Relaxed surfaces of CeHfSi2O8 (I-4m2)

Miller indices refer to the conventional cell with roughly a = 6.8 Å, c = 6.1 Å. A slab's termination, or an adsorbate's site, needn't be the most stable one. Unless it was free, the lattice is the bulk crystal's, which may come from another functional.

A (100) slab with H added as an adsorbate (3 Ce, 1 H, 3 Hf, 24 O and 6 Si atoms, net moment 1 μB), relaxed in r2SCAN with the first 12 atoms held:
37
Lattice="6.0902 0 0 0 6.7879 0 0 0 24.9336" pbc="T T F"
O 3.249 3.395 6.622
O 4.112 0 6.717
O 5.708 2.232 7.567
Si 4.53 3.395 7.613
O 5.709 4.556 7.566
Ce 5.978 0.001 7.8
Si 3.008 0.001 7.892
O 1.971 1.266 7.862
Hf 1.615 3.395 7.914
O 1.971 5.523 7.863
O 3.596 3.395 8.992
O 4.025 0 9.189
O 1.058 3.406 9.948
O 0.395 6.772 10.01
Hf 4.566 0.011 11.203
O 2.605 1.197 11.202
O 5.136 2.105 11.229
Si 0.057 3.389 11.243
Ce 3.14 3.388 11.215
O 2.607 5.586 11.239
Si 1.508 6.785 11.202
O 5.139 4.677 11.285
O 0.397 0.018 12.404
O 1.066 3.351 12.543
O 3.995 0.061 13.268
O 3.661 3.304 13.614
O 1.945 5.511 14.433
Si 2.946 0.012 14.536
Hf 1.738 3.426 14.531
O 1.882 1.281 14.646
Ce 5.961 6.591 14.566
O 5.829 4.24 14.977
Si 4.466 3.344 15.061
O 5.205 1.954 15.569
O 3.956 6.643 15.775
H 4.547 1.291 15.961
O 3.158 3.576 15.979

A (100) slab with H added as an adsorbate (3 Ce, 1 H, 3 Hf, 24 O and 6 Si atoms, net moment 1 μB), relaxed in r2SCAN with the first 12 atoms held:
37
Lattice="6.0902 0 0 0 6.7879 0 0 0 24.9336" pbc="T T F"
O 3.249 3.395 6.622
O 4.112 0 6.717
O 5.708 2.232 7.567
Si 4.53 3.395 7.613
O 5.709 4.556 7.566
Ce 5.978 0.001 7.8
Si 3.008 0.001 7.892
O 1.971 1.266 7.862
Hf 1.615 3.395 7.914
O 1.971 5.523 7.863
O 3.596 3.395 8.992
O 4.025 0 9.189
O 1.042 3.382 9.942
O 0.385 0.006 10.039
Si 0.018 3.39 11.202
Ce 3.121 3.391 11.189
O 5.117 4.675 11.24
O 2.602 5.584 11.219
Si 1.501 6.78 11.227
Hf 4.557 6.779 11.23
O 2.599 1.193 11.268
O 5.128 2.097 11.277
O 0.412 6.747 12.445
O 1.018 3.431 12.526
O 4.007 6.724 13.309
O 3.514 3.441 13.62
Hf 1.523 3.375 14.428
O 1.997 1.281 14.638
Ce 6.004 6.748 14.637
Si 3.029 6.778 14.63
O 5.755 2.213 14.722
O 2.036 5.457 14.75
Si 4.6 3.346 14.818
O 5.719 4.515 14.979
O 4.088 0.139 15.831
O 3.525 3.137 16.087
H 3.578 2.219 16.41

A (100) slab with H added as an adsorbate (3 Ce, 1 H, 3 Hf, 24 O and 6 Si atoms, net moment 0.9 μB), relaxed in r2SCAN with the first 12 atoms held:
37
Lattice="6.0902 0 0 0 6.7879 0 0 0 24.9336" pbc="T T F"
O 3.249 3.395 6.622
O 4.112 0 6.717
O 5.708 2.232 7.567
Si 4.53 3.395 7.613
O 5.709 4.556 7.566
Ce 5.978 0.001 7.8
Si 3.008 0.001 7.892
O 1.971 1.266 7.862
Hf 1.615 3.395 7.914
O 1.971 5.523 7.863
O 3.596 3.395 8.992
O 4.025 0 9.189
O 1.05 3.403 9.953
O 0.395 6.78 10.018
Si 1.51 0.006 11.205
Hf 4.57 0.011 11.197
O 2.614 1.197 11.223
O 5.121 2.106 11.226
Si 0.035 3.392 11.234
Ce 3.123 3.397 11.217
O 5.131 4.688 11.268
O 2.611 5.599 11.256
O 0.406 0.036 12.41
O 1.022 3.356 12.553
O 4.034 0.04 13.324
O 3.562 3.344 13.525
Hf 1.595 3.391 14.527
O 1.932 5.494 14.459
Si 2.937 6.756 14.504
Ce 6.008 6.771 14.579
O 1.995 1.275 14.664
Si 4.503 3.375 14.887
O 5.711 4.506 14.939
O 5.586 2.151 15.029
O 3.231 3.558 15.899
O 3.85 6.524 15.888
H 3.683 5.631 16.242

A (100) slab (3 Ce, 3 Hf, 24 O and 6 Si atoms), relaxed in r2SCAN with the first 12 atoms held:
36
Lattice="6.0902 0 0 0 6.7879 0 0 0 24.9336" pbc="T T F"
O 3.249 3.395 6.622
O 4.112 0 6.717
O 5.708 2.232 7.567
Si 4.53 3.395 7.613
O 5.709 4.556 7.566
Ce 5.978 0.001 7.8
Si 3.008 0.001 7.892
O 1.971 1.266 7.862
Hf 1.615 3.395 7.914
O 1.971 5.523 7.863
O 3.596 3.395 8.992
O 4.025 0 9.189
O 1.062 3.395 9.932
O 0.402 0.001 10.014
Si 1.508 0.001 11.215
Hf 4.579 0.001 11.215
O 2.604 1.205 11.216
O 5.122 2.114 11.215
Si 0.045 3.395 11.215
Ce 3.13 3.394 11.217
O 5.123 4.676 11.215
O 2.604 5.584 11.216
O 0.402 0.002 12.417
O 1.062 3.395 12.499
O 4.027 0 13.243
O 3.596 3.396 13.44
Si 3.008 0.001 14.539
Hf 1.614 3.395 14.518
Ce 5.979 0.001 14.631
O 1.972 1.267 14.566
O 1.971 5.523 14.567
Si 4.53 3.394 14.819
O 5.708 2.231 14.862
O 5.71 4.554 14.87
O 4.112 0 15.714
O 3.249 3.394 15.81
